Relaxed structures from a DFT study of these cases:
- a layer of atomic F on the Ni/Si-terminated NiSi(111) surface; axes b < a < c, 10.4 F atoms/nm²
- subsurface interstitial F under the Ni/Si-terminated NiSi(111) surface; axes b < a < c
- inward diffusion of F at the Ni/Si-terminated NiSi(111) surface; axes b < a < c
- outward diffusion of F at the Ni/Si-terminated NiSi(111) surface; axes b < a < c
- the transition state for diffusion of F into the Ni/Si-terminated NiSi(111) surface; axes b < a < c

They can include metastable forms, forms that only their symmetry keeps from distorting, and reference structures, such as a clean host or a free molecule. Many lattices were held, and may come from another functional. Learned potentials proposed many of the starting structures, and made any amorphous part.

A slab (8 F, 36 Ni and 40 Si atoms), relaxed in rev-vdW-DF2 with the first 26 atoms held:
84
Lattice="10.154 0 0 -0.47 7.5943 0 0 0 24.3" pbc="T T F"
Si 8.977 0.833 5.5
Si 3.665 4.63 5.5
Ni 1.128 0.699 5.714
Ni 5.97 4.496 5.714
Si 5.958 2.223 5.849
Si 0.646 6.02 5.849
Si 3.379 1.497 5.925
Si 8.221 5.294 5.925
Ni 8.209 3.022 6.06
Ni 2.897 6.819 6.06
Si 0.36 2.887 6.274
Si 5.202 6.684 6.274
Ni 7.278 0.711 7.01
Ni 1.966 4.508 7.01
Ni 4.285 3.147 7.279
Ni 9.127 6.944 7.279
Si 1.049 0.97 8.015
Si 5.891 4.768 8.015
Ni 3.354 0.836 8.229
Ni 8.196 4.633 8.229
Si 5.605 1.635 8.44
Si 8.184 2.361 8.365
Si 0.293 5.432 8.44
Si 2.872 6.158 8.365
Ni 0.281 3.159 8.575
Ni 5.123 6.956 8.575
Si 2.59 3.03 8.777
Si 7.432 6.827 8.777
Ni 9.51 0.866 9.561
Ni 4.198 4.663 9.561
Ni 6.506 3.291 9.809
Ni 1.194 7.088 9.809
Si 3.255 1.145 10.518
Si 8.097 4.942 10.518
Ni 5.57 1.005 10.755
Ni 0.258 4.802 10.755
Si 0.228 2.543 10.882
Si 5.07 6.34 10.882
Si 7.808 1.77 11.001
Si 2.496 5.568 11.001
Ni 2.486 3.307 11.089
Ni 7.328 7.104 11.089
Si 4.789 3.156 11.302
Si 9.631 6.953 11.302
Ni 1.541 1.027 12.017
Ni 6.383 4.824 12.017
Ni 8.693 3.488 12.281
Ni 3.381 7.285 12.281
Si 5.436 1.278 13.136
Si 0.124 5.075 13.136
Ni 7.791 1.165 13.307
Ni 2.479 4.962 13.308
Si 10.019 1.952 13.417
Si 4.707 5.75 13.416
Si 2.403 2.688 13.452
Ni 4.646 3.44 13.542
Si 7.245 6.485 13.453
Ni 9.488 7.237 13.541
Si 6.968 3.313 13.71
Si 1.656 7.11 13.71
Ni 3.708 1.274 14.758
Ni 8.55 5.071 14.758
Ni 0.72 3.625 14.861
Ni 5.562 7.422 14.861
Ni 9.774 1.237 15.541
Ni 4.461 5.034 15.541
Ni 6.737 3.614 15.832
Ni 1.425 7.412 15.832
Si 7.416 1.31 16.098
Si 1.756 2.058 16.091
Si 4.666 2.836 16.146
Si 2.104 5.108 16.098
Si 6.598 5.855 16.091
Si 9.508 6.633 16.146
Si 9.026 3.292 16.238
Si 3.714 7.09 16.238
F 7.228 1.141 17.714
F 1.924 2.224 17.691
F 4.557 2.518 17.729
F 1.916 4.939 17.714
F 6.766 6.021 17.692
F 9.4 6.314 17.729
F 9.182 3.572 17.818
F 3.87 7.369 17.818

A slab (8 F, 36 Ni and 40 Si atoms), relaxed in rev-vdW-DF2 with the first 26 atoms held:
84
Lattice="10.154 0 0 -0.47 7.5943 0 0 0 24.3" pbc="T T F"
Si 8.977 0.833 5.5
Si 3.665 4.63 5.5
Ni 1.128 0.699 5.714
Ni 5.97 4.496 5.714
Si 5.958 2.223 5.849
Si 0.646 6.02 5.849
Si 3.379 1.497 5.925
Si 8.221 5.294 5.925
Ni 8.209 3.022 6.06
Ni 2.897 6.819 6.06
Si 0.36 2.887 6.274
Si 5.202 6.684 6.274
Ni 7.278 0.711 7.01
Ni 1.966 4.508 7.01
Ni 4.285 3.147 7.279
Ni 9.127 6.944 7.279
Si 1.049 0.97 8.015
Si 5.891 4.768 8.015
Ni 3.354 0.836 8.229
Ni 8.196 4.633 8.229
Si 5.605 1.635 8.44
Si 8.184 2.361 8.365
Si 0.293 5.432 8.44
Si 2.872 6.158 8.365
Ni 0.281 3.159 8.575
Ni 5.123 6.956 8.575
Si 2.592 3.035 8.782
Si 7.429 6.821 8.772
Ni 9.51 0.854 9.552
Ni 4.2 4.666 9.574
Ni 6.5 3.292 9.809
Ni 1.202 7.082 9.81
Si 3.267 1.155 10.509
Si 8.101 4.934 10.512
Ni 5.574 1.022 10.771
Ni 0.266 4.791 10.757
Si 0.242 2.531 10.866
Si 5.065 6.352 10.886
Si 7.816 1.774 10.975
Si 2.495 5.566 11.03
Ni 2.494 3.305 11.103
Ni 7.332 7.103 11.082
Si 4.795 3.18 11.34
Si 9.635 6.935 11.286
Ni 1.554 1.016 12.007
Ni 6.38 4.832 12.004
Ni 8.704 3.481 12.263
Ni 3.387 7.302 12.273
Si 5.426 1.307 13.138
Si 0.15 5.022 13.161
Ni 7.77 1.179 13.267
Si 10.014 1.91 13.353
Ni 2.481 4.969 13.362
Si 4.721 5.788 13.43
Si 7.25 6.474 13.428
Si 2.416 2.669 13.472
Ni 9.448 7.21 13.528
Ni 4.629 3.488 13.62
Si 6.974 3.329 13.695
Si 1.627 7.105 13.674
Ni 8.571 5.058 14.733
Ni 3.722 1.25 14.774
Ni 0.701 3.444 14.878
Ni 5.665 7.474 14.866
Ni 9.504 1.238 15.425
Ni 4.286 5.236 15.606
Ni 6.62 3.698 15.803
Ni 2.083 6.88 15.79
Si -0.217 6.707 15.928
Si 1.596 1.509 15.988
Si 7.246 1.46 16.143
Si 4.517 2.99 16.132
Si 6.652 5.89 16.086
Si 8.971 3.318 16.241
Si 2.05 4.678 16.254
Si 4.151 7.385 16.468
F 9.627 6.447 17.506
F 1.763 1.69 17.59
F 6.976 6.181 17.64
F 4.3 2.686 17.713
F 7.151 1.283 17.764
F 9.123 3.628 17.814
F 1.877 4.512 17.857
F 4.758 0.019 18.045

A slab (8 F, 36 Ni and 40 Si atoms), relaxed in rev-vdW-DF2 with the first 26 atoms held:
84
Lattice="10.154 0 0 -0.47 7.5943 0 0 0 24.3" pbc="T T F"
Si 8.977 0.833 5.5
Si 3.665 4.63 5.5
Ni 1.128 0.699 5.714
Ni 5.97 4.496 5.714
Si 5.958 2.223 5.849
Si 0.646 6.02 5.849
Si 3.379 1.497 5.925
Si 8.221 5.294 5.925
Ni 8.209 3.022 6.06
Ni 2.897 6.819 6.06
Si 0.36 2.887 6.274
Si 5.202 6.684 6.274
Ni 7.278 0.711 7.01
Ni 1.966 4.508 7.01
Ni 4.285 3.147 7.279
Ni 9.127 6.944 7.279
Si 1.049 0.97 8.015
Si 5.891 4.768 8.015
Ni 3.354 0.836 8.229
Ni 8.196 4.633 8.229
Si 5.605 1.635 8.44
Si 8.184 2.361 8.365
Si 0.293 5.432 8.44
Si 2.872 6.158 8.365
Ni 0.281 3.159 8.575
Ni 5.123 6.956 8.575
Si 2.59 3.03 8.777
Si 7.432 6.828 8.778
Ni 9.51 0.865 9.56
Ni 4.198 4.663 9.561
Ni 6.506 3.291 9.81
Ni 1.194 7.089 9.809
Si 3.254 1.146 10.517
Si 8.096 4.943 10.517
Ni 5.569 1.005 10.754
Ni 0.258 4.803 10.754
Si 0.225 2.544 10.882
Si 5.069 6.34 10.882
Si 7.807 1.77 11.001
Si 2.495 5.568 11.001
Ni 2.485 3.307 11.088
Ni 7.327 7.104 11.091
Si 4.788 3.156 11.304
Si 9.631 6.954 11.303
Ni 1.54 1.03 12.017
Ni 6.38 4.823 12.017
Ni 8.691 3.488 12.279
Ni 3.378 7.286 12.281
Si 5.435 1.279 13.135
Si 0.119 5.078 13.135
Ni 7.791 1.164 13.31
Ni 2.476 4.964 13.307
Si 10.017 1.953 13.418
Si 4.703 5.749 13.416
Si 2.399 2.692 13.454
Ni 4.645 3.44 13.545
Si 7.242 6.485 13.454
Ni 9.485 7.238 13.541
Si 6.97 3.311 13.712
Si 1.653 7.113 13.71
Ni 3.704 1.273 14.753
Ni 8.548 5.071 14.757
Ni 0.713 3.628 14.86
Ni 5.553 7.421 14.86
Ni 9.758 1.232 15.54
Ni 4.453 5.037 15.541
Ni 6.734 3.618 15.832
Ni 1.417 7.419 15.832
Si 7.399 1.317 16.096
Si 1.739 2.061 16.093
Si 4.666 2.837 16.139
Si 2.095 5.114 16.096
Si 6.59 5.856 16.093
Si 9.509 6.627 16.15
Si 9.021 3.29 16.241
Si 3.704 7.092 16.236
F 7.211 1.15 17.712
F 1.911 2.226 17.693
F 4.539 2.522 17.72
F 1.915 4.94 17.713
F 6.77 6.031 17.691
F 9.403 6.303 17.731
F 9.174 3.572 17.822
F 3.86 7.374 17.816

A slab (8 F, 36 Ni and 40 Si atoms), relaxed in rev-vdW-DF2 with the first 26 atoms held:
84
Lattice="10.154 0 0 -0.47 7.5943 0 0 0 24.3" pbc="T T F"
Si 8.977 0.833 5.5
Si 3.665 4.63 5.5
Ni 1.128 0.699 5.714
Ni 5.97 4.496 5.714
Si 5.958 2.223 5.849
Si 0.646 6.02 5.849
Si 3.379 1.497 5.925
Si 8.221 5.294 5.925
Ni 8.209 3.022 6.06
Ni 2.897 6.819 6.06
Si 0.36 2.887 6.274
Si 5.202 6.684 6.274
Ni 7.278 0.711 7.01
Ni 1.966 4.508 7.01
Ni 4.285 3.147 7.279
Ni 9.127 6.944 7.279
Si 1.049 0.97 8.015
Si 5.891 4.768 8.015
Ni 3.354 0.836 8.229
Ni 8.196 4.633 8.229
Si 5.605 1.635 8.44
Si 8.184 2.361 8.365
Si 0.293 5.432 8.44
Si 2.872 6.158 8.365
Ni 0.281 3.159 8.575
Ni 5.123 6.956 8.575
Si 2.591 3.034 8.792
Si 7.426 6.821 8.767
Ni 9.501 0.862 9.552
Ni 4.2 4.658 9.564
Ni 6.499 3.289 9.806
Ni 1.19 7.089 9.808
Si 3.246 1.15 10.524
Si 8.094 4.937 10.514
Ni 0.248 4.794 10.748
Ni 5.562 1.013 10.762
Si 0.237 2.529 10.881
Si 5.057 6.349 10.878
Si 7.802 1.766 10.993
Si 2.493 5.567 10.976
Ni 2.483 3.309 11.126
Ni 7.317 7.096 11.072
Si 4.789 3.159 11.317
Si 9.627 6.963 11.304
Ni 1.545 1.025 12.042
Ni 6.37 4.837 11.989
Ni 8.692 3.474 12.284
Ni 3.38 7.271 12.258
Si 0.08 5.084 13.099
Si 5.399 1.29 13.169
Ni 7.766 1.166 13.276
Ni 2.435 4.939 13.293
Si 9.988 1.906 13.404
Si 4.683 5.734 13.439
Si 7.204 6.508 13.436
Si 2.384 2.678 13.527
Ni 4.618 3.443 13.551
Ni 9.472 7.223 13.553
Si 6.923 3.326 13.66
Si 1.668 7.112 13.719
Ni 3.639 1.181 14.692
Ni 8.47 5.022 14.715
Ni 0.536 3.583 14.82
Ni 5.495 7.413 14.881
Ni 9.652 1.209 15.552
Ni 4.358 4.984 15.618
Si 2.028 5.195 15.655
Ni 6.509 3.519 15.791
Ni 1.37 7.432 15.847
Si 6.604 5.781 15.978
Si 1.611 2.05 16.085
Si 9.463 6.587 16.117
Si 7.275 1.275 16.197
Si 8.79 3.25 16.235
Si 3.672 7.07 16.271
Si 4.886 3.617 17.345
F 1.778 2.614 17.597
F 6.86 6.02 17.562
F 4.255 2.176 17.677
F 9.474 6.23 17.699
F 7.125 1.05 17.809
F 9.052 3.558 17.798
F 3.762 7.184 17.879
F 5.019 4.284 18.793

A slab (8 F, 36 Ni and 40 Si atoms), relaxed in rev-vdW-DF2 with the first 26 atoms held:
84
Lattice="10.154 0 0 -0.47 7.5943 0 0 0 24.3" pbc="T T F"
Si 8.977 0.833 5.5
Si 3.665 4.63 5.5
Ni 1.128 0.699 5.714
Ni 5.97 4.496 5.714
Si 5.958 2.223 5.849
Si 0.646 6.02 5.849
Si 3.379 1.497 5.925
Si 8.221 5.294 5.925
Ni 8.209 3.022 6.06
Ni 2.897 6.819 6.06
Si 0.36 2.887 6.274
Si 5.202 6.684 6.274
Ni 7.278 0.711 7.01
Ni 1.966 4.508 7.01
Ni 4.285 3.147 7.279
Ni 9.127 6.944 7.279
Si 1.049 0.97 8.015
Si 5.891 4.768 8.015
Ni 3.354 0.836 8.229
Ni 8.196 4.633 8.229
Si 5.605 1.635 8.44
Si 8.184 2.361 8.365
Si 0.293 5.432 8.44
Si 2.872 6.158 8.365
Ni 0.281 3.159 8.575
Ni 5.123 6.956 8.575
Si 2.591 3.035 8.778
Si 7.432 6.826 8.772
Ni 9.509 0.862 9.563
Ni 4.197 4.66 9.565
Ni 6.511 3.288 9.814
Ni 1.19 7.083 9.811
Si 3.266 1.146 10.503
Si 8.107 4.946 10.513
Ni 5.573 1.016 10.767
Ni 0.26 4.809 10.773
Si 0.238 2.547 10.861
Si 5.065 6.348 10.869
Si 7.81 1.768 11.011
Si 2.494 5.572 11.018
Ni 2.499 3.314 11.097
Ni 7.328 7.106 11.082
Si 4.798 3.162 11.314
Si 9.63 6.954 11.335
Ni 1.543 1.009 11.973
Ni 6.384 4.836 11.992
Ni 8.7 3.486 12.277
Ni 3.39 7.288 12.27
Si 5.44 1.287 13.161
Si 0.127 5.089 13.161
Ni 7.795 1.18 13.35
Si 10.026 1.914 13.343
Si 2.425 2.648 13.402
Ni 2.466 4.966 13.42
Si 4.727 5.769 13.394
Si 7.271 6.493 13.419
Ni 4.644 3.453 13.553
Ni 9.532 7.224 13.616
Si 6.966 3.363 13.704
Si 1.699 7.187 13.732
Ni 3.692 1.259 14.8
Ni 0.681 3.535 14.771
Ni 8.543 5.102 14.789
Ni 5.588 7.424 14.869
Ni 9.759 1.355 15.505
Ni 4.539 5.092 15.545
Ni 6.701 3.614 15.832
Si 2.389 4.64 15.832
Ni 1.293 7.397 15.857
Si 7.441 1.297 16.114
Si 1.791 2.046 16.11
Si 4.598 2.867 16.184
Si 8.999 3.357 16.235
Si 6.659 5.891 16.163
Si 9.094 6.886 16.187
Si 3.749 7.133 16.216
F 1.529 5.557 16.978
F 7.244 1.142 17.736
F 1.844 2.156 17.736
F 4.54 2.566 17.778
F 9.224 3.664 17.804
F 6.689 5.923 17.79
F 9.346 6.549 17.754
F 3.786 7.336 17.815

A slab (8 F, 36 Ni and 40 Si atoms), relaxed in rev-vdW-DF2 with the first 26 atoms held:
84
Lattice="10.154 0 0 -0.47 7.5943 0 0 0 24.3" pbc="T T F"
Si 8.977 0.833 5.5
Si 3.665 4.63 5.5
Ni 1.128 0.699 5.714
Ni 5.97 4.496 5.714
Si 5.958 2.223 5.849
Si 0.646 6.02 5.849
Si 3.379 1.497 5.925
Si 8.221 5.294 5.925
Ni 8.209 3.022 6.06
Ni 2.897 6.819 6.06
Si 0.36 2.887 6.274
Si 5.202 6.684 6.274
Ni 7.278 0.711 7.01
Ni 1.966 4.508 7.01
Ni 4.285 3.147 7.279
Ni 9.127 6.944 7.279
Si 1.049 0.97 8.015
Si 5.891 4.768 8.015
Ni 3.354 0.836 8.229
Ni 8.196 4.633 8.229
Si 5.605 1.635 8.44
Si 8.184 2.361 8.365
Si 0.293 5.432 8.44
Si 2.872 6.158 8.365
Ni 0.281 3.159 8.575
Ni 5.123 6.956 8.575
Si 2.587 3.033 8.799
Si 7.43 6.822 8.768
Ni 4.196 4.65 9.549
Ni 9.51 0.858 9.566
Ni 6.506 3.29 9.804
Ni 1.18 7.084 9.816
Si 3.234 1.162 10.512
Si 8.091 4.935 10.523
Ni 5.565 1.007 10.726
Ni 0.239 4.796 10.739
Si 0.232 2.528 10.898
Si 5.063 6.335 10.863
Si 7.81 1.763 10.987
Si 2.496 5.563 10.971
Ni 7.312 7.097 11.076
Ni 2.481 3.306 11.156
Si 4.789 3.157 11.29
Si 9.622 6.986 11.354
Ni 1.535 1.037 12.046
Ni 6.377 4.821 12.009
Ni 3.39 7.29 12.226
Ni 8.708 3.452 12.3
Si 0.072 5.078 13.047
Si 5.461 1.263 13.078
Ni 7.788 1.151 13.29
Ni 2.43 4.938 13.281
Si 4.679 5.755 13.393
Si 7.227 6.5 13.437
Si 10.013 1.92 13.541
Ni 4.611 3.456 13.523
Si 2.301 2.672 13.615
Si 6.93 3.28 13.662
Si 1.708 7.111 13.682
Ni 9.508 7.202 13.682
Ni 3.754 1.242 14.573
Ni 8.428 4.955 14.648
Ni 0.532 3.743 14.844
Ni 5.512 7.395 14.848
Ni 9.532 1.147 15.641
Ni 4.41 5.127 15.562
Si 2.157 5.293 15.616
Ni 1.773 0.07 15.762
Ni 6.51 3.604 15.767
Si -0.186 6.014 15.935
Si 4.412 2.874 16.037
Si 6.603 5.836 16.024
Si 7.073 1.34 16.143
Si 8.755 3.169 16.185
Si 3.598 7.256 16.22
Si 0.855 1.414 17.345
F 9.655 5.941 17.523
F 4.024 2.54 17.575
F 1.389 2.92 17.614
F 7.016 6.141 17.555
F 6.916 1.174 17.759
F 8.811 3.519 17.77
F 3.819 7.4 17.814
F 0.468 0.905 18.812

A slab (8 F, 36 Ni and 40 Si atoms), relaxed in rev-vdW-DF2 with the first 26 atoms held:
84
Lattice="10.154 0 0 -0.47 7.5943 0 0 0 24.3" pbc="T T F"
Si 8.977 0.833 5.5
Si 3.665 4.63 5.5
Ni 1.128 0.699 5.714
Ni 5.97 4.496 5.714
Si 5.958 2.223 5.849
Si 0.646 6.02 5.849
Si 3.379 1.497 5.925
Si 8.221 5.294 5.925
Ni 8.209 3.022 6.06
Ni 2.897 6.819 6.06
Si 0.36 2.887 6.274
Si 5.202 6.684 6.274
Ni 7.278 0.711 7.01
Ni 1.966 4.508 7.01
Ni 4.285 3.147 7.279
Ni 9.127 6.944 7.279
Si 1.049 0.97 8.015
Si 5.891 4.768 8.015
Ni 3.354 0.836 8.229
Ni 8.196 4.633 8.229
Si 5.605 1.635 8.44
Si 8.184 2.361 8.365
Si 0.293 5.432 8.44
Si 2.872 6.158 8.365
Ni 0.281 3.159 8.575
Ni 5.123 6.956 8.575
Si 7.425 6.812 8.742
Si 2.594 3.034 8.793
Ni 9.502 0.857 9.539
Ni 4.196 4.654 9.597
Ni 6.467 3.28 9.821
Ni 1.188 7.094 9.791
Si 3.26 1.139 10.528
Si 8.074 4.942 10.492
Ni 0.236 4.808 10.723
Ni 5.561 1.008 10.789
Si 7.806 1.787 10.946
Si 0.226 2.541 10.855
Si 5.05 6.332 10.916
Si 2.482 5.582 10.999
Ni 7.281 7.114 11.029
Ni 2.48 3.315 11.125
Si 9.625 6.987 11.286
Si 4.782 3.124 11.416
Ni 1.533 1.025 11.997
Ni 6.367 4.789 11.998
Ni 8.667 3.489 12.241
Ni 3.418 7.283 12.331
Si 0.107 5.093 13.026
Ni 7.757 1.203 13.206
Si 7.447 6.475 13.218
Si 5.395 1.262 13.292
Ni 2.387 4.928 13.341
Si 9.963 1.944 13.357
Si 4.561 5.592 13.381
Si 2.353 2.655 13.488
Ni 9.527 7.289 13.579
Si 1.676 7.141 13.714
Si 6.971 3.312 13.774
Ni 4.601 3.399 13.762
F 5.898 6.474 14.283
Ni 8.571 5.038 14.529
Ni 3.548 1.223 14.823
Ni 0.545 3.57 14.764
Ni 9.536 1.36 15.543
Ni 5.7 0.32 15.707
Ni 4.069 4.996 15.666
Si 1.743 5.262 15.666
Ni 6.552 4.057 15.829
Ni 1.037 7.452 15.78
Si 9.065 6.723 16.015
Si 1.559 2.071 16.093
Si 5.026 2.466 16.18
Si 8.831 3.502 16.197
Si 7.452 1.435 16.534
Si 3.245 7.06 16.454
Si 5.775 5.954 16.931
F 8.573 6.443 17.549
F 1.855 2.576 17.599
F 4.477 2.566 17.707
F 9.241 3.848 17.728
F 3.076 7.299 18.05
F 7.487 1.444 18.16
F 5.756 6.013 18.536

A slab (8 F, 36 Ni and 40 Si atoms), relaxed in rev-vdW-DF2 with the first 26 atoms held:
84
Lattice="10.154 0 0 -0.47 7.5943 0 0 0 24.3" pbc="T T F"
Si 8.977 0.833 5.5
Si 3.665 4.63 5.5
Ni 1.128 0.699 5.714
Ni 5.97 4.496 5.714
Si 5.958 2.223 5.849
Si 0.646 6.02 5.849
Si 3.379 1.497 5.925
Si 8.221 5.294 5.925
Ni 8.209 3.022 6.06
Ni 2.897 6.819 6.06
Si 0.36 2.887 6.274
Si 5.202 6.684 6.274
Ni 7.278 0.711 7.01
Ni 1.966 4.508 7.01
Ni 4.285 3.147 7.279
Ni 9.127 6.944 7.279
Si 1.049 0.97 8.015
Si 5.891 4.768 8.015
Ni 3.354 0.836 8.229
Ni 8.196 4.633 8.229
Si 5.605 1.635 8.44
Si 8.184 2.361 8.365
Si 0.293 5.432 8.44
Si 2.872 6.158 8.365
Ni 0.281 3.159 8.575
Ni 5.123 6.956 8.575
Si 2.587 3.028 8.789
Si 7.432 6.825 8.778
Ni 9.513 0.858 9.556
Ni 4.195 4.654 9.554
Ni 6.503 3.283 9.814
Ni 1.192 7.085 9.82
Si 3.238 1.154 10.526
Si 8.101 4.935 10.512
Ni 5.557 1.005 10.719
Ni 0.239 4.783 10.775
Si 0.255 2.512 10.902
Si 5.072 6.34 10.874
Si 7.837 1.762 10.982
Si 2.46 5.511 10.952
Ni 2.477 3.29 11.144
Ni 7.341 7.097 11.1
Si 4.762 3.197 11.311
Si 9.644 6.972 11.32
Ni 6.391 4.835 11.986
Ni 1.581 1.052 12.109
Ni 3.29 7.164 12.15
Ni 8.703 3.468 12.285
Si 5.695 1.52 12.907
Si 0.08 5.069 13.157
Ni 7.844 1.193 13.349
Ni 2.461 4.966 13.362
Si 4.739 5.749 13.424
Si -0.102 1.964 13.47
Si 7.222 6.506 13.477
Ni 9.438 7.249 13.55
Si 2.428 2.687 13.65
Ni 4.654 3.503 13.566
Si 6.994 3.437 13.741
Si 1.575 7.09 13.732
F 4.561 0.703 13.922
Ni 8.488 5.036 14.812
Ni 0.595 3.625 14.941
Ni 5.712 7.3 15.097
Ni 3.638 1.741 15.526
Ni 9.751 1.262 15.622
Ni 4.367 5.182 15.615
Si 2.047 5.292 15.717
Ni 6.35 3.365 15.821
Ni 1.441 7.542 15.893
Si 6.629 5.607 16.194
Si 9.524 6.628 16.154
Si 7.397 1.209 16.308
Si 8.777 3.267 16.281
Si 1.594 2.186 16.415
Si 3.724 7.201 16.512
Si 4.321 3.363 16.859
F 9.526 6.299 17.744
F 8.958 3.615 17.848
F 6.854 5.814 17.78
F 7.258 1.032 17.925
F 1.556 2.567 17.992
F 3.84 7.235 18.124
F 4.217 3.343 18.461

A slab (8 F, 36 Ni and 40 Si atoms), relaxed in rev-vdW-DF2 with the first 26 atoms held:
84
Lattice="10.154 0 0 -0.47 7.5943 0 0 0 24.3" pbc="T T F"
Si 8.977 0.833 5.5
Si 3.665 4.63 5.5
Ni 1.128 0.699 5.714
Ni 5.97 4.496 5.714
Si 5.958 2.223 5.849
Si 0.646 6.02 5.849
Si 3.379 1.497 5.925
Si 8.221 5.294 5.925
Ni 8.209 3.022 6.06
Ni 2.897 6.819 6.06
Si 0.36 2.887 6.274
Si 5.202 6.684 6.274
Ni 7.278 0.711 7.01
Ni 1.966 4.508 7.01
Ni 4.285 3.147 7.279
Ni 9.127 6.944 7.279
Si 1.049 0.97 8.015
Si 5.891 4.768 8.015
Ni 3.354 0.836 8.229
Ni 8.196 4.633 8.229
Si 5.605 1.635 8.44
Si 8.184 2.361 8.365
Si 0.293 5.432 8.44
Si 2.872 6.158 8.365
Ni 0.281 3.159 8.575
Ni 5.123 6.956 8.575
Si 2.588 3.03 8.791
Si 7.427 6.815 8.764
Ni 9.515 0.858 9.544
Ni 4.189 4.654 9.562
Ni 6.475 3.299 9.789
Ni 1.172 7.087 9.82
Si 3.253 1.142 10.521
Si 8.074 4.94 10.517
Ni 5.585 1.005 10.787
Ni 0.233 4.82 10.765
Si 7.833 1.795 10.877
Si 0.24 2.537 10.893
Si 5.027 6.336 10.894
Si 2.473 5.555 10.976
Ni 7.3 7.071 11.045
Ni 2.486 3.302 11.117
Si 4.79 3.152 11.335
Si 9.606 6.983 11.346
Ni 1.547 1.021 12.038
Ni 6.34 4.822 12.009
Ni 8.711 3.483 12.218
Ni 3.339 7.271 12.264
Ni 7.706 1.022 12.969
Si 5.341 1.216 13.147
Si 0.043 5.084 13.17
Ni 2.44 4.938 13.297
Si 10.002 1.92 13.43
Si 2.424 2.659 13.487
Si 4.664 5.803 13.489
Si 7.253 6.509 13.521
Ni 4.671 3.451 13.576
Ni 9.498 7.253 13.618
Si 1.664 7.107 13.749
Si 6.942 3.957 13.965
F 7.465 2.347 14.371
Ni 0.669 3.606 14.844
Ni 3.773 1.327 14.876
Ni 8.577 5.237 15.021
Ni 5.562 7.467 15.009
Ni 4.571 5.028 15.626
Ni 9.873 1.344 15.709
Si 2.176 5.209 15.669
Ni 1.465 7.46 15.886
Si 1.825 2.118 16.145
Ni 6.829 3.807 16.191
Si 4.869 2.767 16.294
Si 6.67 6.029 16.303
Si 3.717 7.075 16.332
Si 9.117 3.404 16.442
Si 9.525 6.797 16.389
Si 7.509 1.397 16.552
F 2.039 2.632 17.667
F 4.594 2.435 17.857
F 6.763 6.137 17.921
F 3.825 7.266 17.932
F 9.507 3.703 17.982
F 9.512 6.504 17.984
F 7.4 1.18 18.159

A slab (8 F, 36 Ni and 40 Si atoms), relaxed in rev-vdW-DF2 with the first 26 atoms held:
84
Lattice="10.154 0 0 -0.47 7.5943 0 0 0 24.3" pbc="T T F"
Si 8.977 0.833 5.5
Si 3.665 4.63 5.5
Ni 1.128 0.699 5.714
Ni 5.97 4.496 5.714
Si 5.958 2.223 5.849
Si 0.646 6.02 5.849
Si 3.379 1.497 5.925
Si 8.221 5.294 5.925
Ni 8.209 3.022 6.06
Ni 2.897 6.819 6.06
Si 0.36 2.887 6.274
Si 5.202 6.684 6.274
Ni 7.278 0.711 7.01
Ni 1.966 4.508 7.01
Ni 4.285 3.147 7.279
Ni 9.127 6.944 7.279
Si 1.049 0.97 8.015
Si 5.891 4.768 8.015
Ni 3.354 0.836 8.229
Ni 8.196 4.633 8.229
Si 5.605 1.635 8.44
Si 8.184 2.361 8.365
Si 0.293 5.432 8.44
Si 2.872 6.158 8.365
Ni 0.281 3.159 8.575
Ni 5.123 6.956 8.575
Si 2.591 3.036 8.776
Si 7.431 6.827 8.777
Ni 9.509 0.859 9.562
Ni 4.202 4.662 9.577
Ni 6.504 3.288 9.82
Ni 1.196 7.085 9.797
Si 3.276 1.15 10.5
Si 8.094 4.941 10.521
Ni 0.262 4.803 10.749
Ni 5.582 1.015 10.76
Si 0.236 2.547 10.86
Si 5.078 6.344 10.883
Si 7.818 1.768 11.003
Si 2.498 5.578 11.021
Ni 2.501 3.32 11.094
Ni 7.333 7.102 11.099
Si 4.797 3.168 11.343
Si 9.637 6.948 11.299
Ni 1.547 1.021 11.953
Ni 6.378 4.83 12.034
Ni 8.707 3.483 12.271
Ni 3.415 7.292 12.282
Si 5.479 1.27 13.118
Si 0.133 5.063 13.119
Ni 7.809 1.16 13.334
Si 10.027 1.908 13.368
Si 2.406 2.657 13.409
Ni 2.494 4.932 13.405
Si 4.714 5.75 13.454
Si 7.261 6.481 13.459
Ni 4.653 3.417 13.631
Si 1.663 7.134 13.643
Ni 9.509 7.208 13.551
Si 7.004 3.33 13.714
Ni 3.698 1.22 14.67
Ni 0.69 3.544 14.806
Ni 8.578 5.08 14.79
Ni 5.58 7.455 14.925
Ni 9.784 1.208 15.527
Ni 4.583 5.047 15.569
Si 1.915 5.151 15.775
Ni 1.439 7.374 15.799
Ni 6.859 3.627 15.862
Si 5.007 2.496 15.978
Si 7.504 1.278 16.143
Si 1.722 1.996 16.07
Si 6.676 5.875 16.117
Si 9.489 6.666 16.21
Si 3.713 7.148 16.191
Si 9.106 3.279 16.256
F 2.916 4.625 17.041
F 4.59 2.412 17.543
F 1.959 2.276 17.641
F 6.822 6.005 17.728
F 7.334 1.136 17.768
F 9.321 3.559 17.832
F 9.469 6.31 17.792
F 3.857 7.274 17.792
